Relaxed surfaces of Fe6Si2P (P-62m)

Miller indices refer to the conventional cell with roughly a = 6.1 Å, c = 3.1 Å. A slab's termination, or an adsorbate's site, needn't be the most stable one. Unless it was free, the lattice is the bulk crystal's, which may come from another functional.

A (11-21) slab (30 Fe, 5 P and 10 Si atoms, net moment 67.1 μB), relaxed in r2SCAN with the first 15 atoms held:
45
Lattice="6.9256 0 0 -1.4773 6.7662 0 0 0 23.909" pbc="T T F"
P 0.662 0.822 10.326
Fe 2.048 2.543 10.289
Si 5.448 3.899 11.412
Si 2.647 6.155 11.412
Fe 4.196 1.817 11.64
Fe 0.88 4.487 11.64
Fe 2.048 0.319 11.973
Fe -0.125 2.069 11.973
Fe 5.005 6.215 12.04
P 1.985 2.466 12.497
Fe 3.372 4.187 12.46
Si 5.448 1.032 13.583
Si -0.154 5.543 13.583
Fe 5.52 3.461 13.811
Fe 2.204 6.131 13.811
Si 2.858 0.634 7.041
Si 0.01 2.928 7.041
Fe 5.126 1.26 7.472
Fe 0.138 5.277 7.472
Fe 4.866 3.834 7.722
Fe 2.708 5.572 7.722
P 4.867 6.044 7.666
Fe 2.354 2.923 7.769
Fe 0.78 0.969 8.095
Si 4.122 2.279 9.285
Si 1.347 4.513 9.285
Fe 2.912 0.173 9.492
Fe -0.452 2.882 9.492
Fe 5.502 0.378 9.722
Fe -0.805 5.456 9.722
Fe 3.721 4.622 9.838
Fe 3.367 1.943 14.164
Fe 1.18 3.704 14.164
Fe 0.867 1.077 14.269
P 3.33 4.136 14.64
Fe 4.718 5.859 14.656
Fe 5.079 0.999 15.908
Fe -0.107 5.175 15.908
Si 2.719 0.465 16.066
Si -0.126 2.755 16.066
Fe 2.22 2.757 16.192
Fe 4.671 3.598 16.262
Fe 2.518 5.331 16.262
Fe 0.53 0.659 16.672
P 4.618 5.735 17.036

A (10-11) slab (48 Fe, 8 P and 16 Si atoms, net moment 108.2 μB), relaxed in r2SCAN:
72
Lattice="6.2287 0 0 0 12.3716 0 0 0 24.7009" pbc="T T F"
Fe 4.641 0.093 7.339
Fe 5.04 2.627 7.59
Fe 1.879 8.811 7.625
Si 3.106 10.78 7.762
P 0.362 0.971 7.892
Si 0.026 4.652 7.926
Fe 3.99 4.98 7.939
P 3.082 6.945 8.046
Fe 0.81 11.192 7.962
Fe 2.582 0.671 8.487
Fe 5.514 6.86 8.534
Si 3.036 3.012 8.649
Si 6.091 9.205 8.659
Fe 3.862 8.872 9.029
Fe 0.818 2.769 9.064
Fe 1.903 5.079 9.408
Fe 4.943 11.217 9.429
Fe 4.672 1.44 9.658
Fe 1.484 7.653 9.679
Fe 4.895 4.048 10.039
Fe 1.829 10.273 9.996
Fe 0.775 0.247 10.266
Fe 3.896 6.429 10.3
Si 6.227 6.055 10.609
Si 3.1 12.262 10.612
P 0.018 2.188 11.002
Fe 2.521 2.235 11.012
P 3.107 8.366 11.014
Fe 5.588 8.427 11.017
Si 3.089 4.531 11.484
Si 6.208 10.729 11.46
Fe 0.794 4.147 11.668
Fe 3.902 10.333 11.681
Fe 4.982 0.358 12.075
Fe 1.871 6.532 12.082
Fe 1.519 9.158 12.337
Fe 4.634 2.955 12.363
Fe 4.985 5.581 12.619
Fe 1.867 11.756 12.625
Fe 0.787 1.781 13.02
Fe 3.908 7.966 13.033
Si 3.093 1.385 13.241
Si 6.204 7.582 13.217
Fe 2.474 3.687 13.684
P 6.221 3.748 13.687
P 3.132 9.925 13.699
Fe 5.635 9.879 13.689
Si 3.112 6.059 14.092
Si 6.214 12.223 14.089
Fe 0.781 5.685 14.401
Fe 3.889 11.866 14.435
Fe 4.943 1.841 14.705
Fe 1.78 8.066 14.662
Fe 4.598 4.46 15.022
Fe 1.558 10.674 15.043
Fe 1.829 0.896 15.272
Fe 5.018 7.034 15.293
Fe 3.932 9.344 15.637
Fe 0.747 3.242 15.672
Si 2.977 2.909 16.042
Si 6.15 9.102 16.052
Fe 2.4 5.254 16.167
Fe 5.696 11.443 16.214
Fe 3.924 0.921 16.739
P 6.197 5.169 16.654
Fe 0.875 7.133 16.762
Si 3.141 7.461 16.775
P 3.476 11.142 16.809
Si 6.22 1.334 16.939
Fe 4.993 3.302 17.076
Fe 1.925 9.486 17.111
Fe 1.527 12.02 17.361

A (20-21) slab (36 Fe, 6 P and 12 Si atoms, net moment 80.1 μB), relaxed in r2SCAN with the first 20 atoms held:
54
Lattice="6.2287 0 0 3.1143 8.1096 0 0 0 25.6408" pbc="T T F"
Fe 5 7.068 10.515
Fe 4.618 4.522 11.098
Fe 5 1.975 11.68
Si 3.114 7.978 11.769
Fe 7.034 3.594 12.14
Fe 2.458 5.652 12.105
P 6.229 5.652 12.105
Fe 7.034 7.71 12.07
Si 3.114 3.325 12.44
Fe 1.885 1.219 12.529
Fe 4.618 6.782 13.112
Fe 5 4.236 13.694
Si 6.229 2.129 13.783
Fe 3.92 1.861 14.084
P 6.229 7.913 14.119
Fe 8.687 7.913 14.119
Fe 7.034 5.854 14.153
Fe 1.885 3.48 14.543
Si 3.114 5.586 14.454
Fe 1.503 0.933 15.126
Fe 7.759 8.084 7.275
P 6.438 1.221 7.545
Si 3.124 3.384 7.656
Fe 8.2 5.485 7.85
Fe 7.046 3.293 8.049
Fe 2.456 1.027 8.192
Si 6.118 6.737 8.163
Fe 3.824 7.238 8.237
Fe 4.859 4.738 8.585
Fe 4.675 2.121 8.885
Fe 8.006 7.8 9.659
Si 3.107 5.737 9.839
Fe 0.752 1.262 10.019
Fe 6.99 5.401 10.033
P 6.173 3.319 10.052
Fe 2.437 3.395 10.082
Si 3.106 1.088 10.431
Si 6.235 4.321 15.777
Fe 5.087 6.439 15.765
P 3.08 2.087 16.147
Fe 5.536 2.01 16.154
Fe 3.887 4.145 16.154
Fe 7.008 8.1 16.2
Si 3.133 7.786 16.375
Fe 7.995 5.671 16.717
Fe 1.515 3.214 17.233
Fe 1.832 0.634 17.648
Fe 5.5 4.301 18.011
Fe 3.903 6.36 17.966
Si 6.215 6.692 18.097
Fe 3.95 2.241 18.159
Fe 8.173 8.098 18.333
P 3.106 4.37 18.413
Si 6.271 2 18.579

A (21-31) slab (42 Fe, 7 P and 14 Si atoms, net moment 93.2 μB), relaxed in r2SCAN with the first 22 atoms held:
63
Lattice="6.9256 0 0 -0.1537 8.6856 0 0 0 25.7253" pbc="T T F"
Fe 5.52 4.493 11.194
Fe 4.695 6.993 11.395
Fe 1.198 4.82 11.453
Si 5.448 2.085 11.58
Fe 3.372 3.126 11.891
P 3.309 5.336 11.862
Si 1.17 8.587 12.143
Fe 3.681 0.527 12.218
Fe 0.88 2.3 12.173
Fe -0.082 6.628 12.885
Fe 6.173 0.442 13.086
Fe 2.522 6.955 13.144
Si 6.772 4.219 13.271
Fe 4.695 5.26 13.582
P 4.633 7.47 13.553
Si 2.647 2.035 13.835
Fe 5.005 2.662 13.909
Fe 2.204 4.435 13.864
Fe 1.395 0.076 14.576
Fe 3.999 0.403 14.836
Fe 0.571 2.576 14.777
Si 1.17 6.353 14.962
Si 4.107 2.127 6.952
Fe 6.328 2.779 7.413
Fe 3.718 4.421 7.406
Si 2.635 6.513 7.918
Fe 2.922 0.236 7.985
P 0.733 0.991 7.962
Fe 2.074 2.751 7.99
Fe 5.478 0.556 8.121
Fe 0.576 7.553 8.536
Si 5.631 4.56 8.698
Fe 1.052 4.938 8.823
Fe 4.841 6.825 8.858
Fe 4.253 2.455 9.478
Fe 6.807 2.633 9.719
Fe 3.396 4.891 9.7
Si 4.144 0.034 9.956
Fe 1.988 0.968 10.123
P 1.987 3.179 10.154
Fe 6.542 0.147 10.434
Si 6.76 6.397 10.384
Fe 2.202 7.107 10.452
P 6.1 0.939 15.222
Fe 6.01 7.394 15.282
Si 3.967 4.153 15.485
Fe 3.533 6.564 15.62
Fe 6.309 4.791 15.655
Fe 2.714 2.206 16.283
Fe 5.366 2.563 16.537
Fe 1.883 4.696 16.468
Fe 0.523 0.727 16.913
Si 2.53 8.602 16.853
P 0.553 2.936 17.04
Fe 5.008 0.046 17.125
Fe 0.83 6.915 17.193
Si 5.387 6.448 17.458
Fe 4.043 4.402 17.795
Fe 6.667 4.659 18.097
Fe 3.219 6.811 18.059
Si 4.076 1.812 18.334
Fe 2.153 3.066 18.549
P 1.838 5.287 18.795
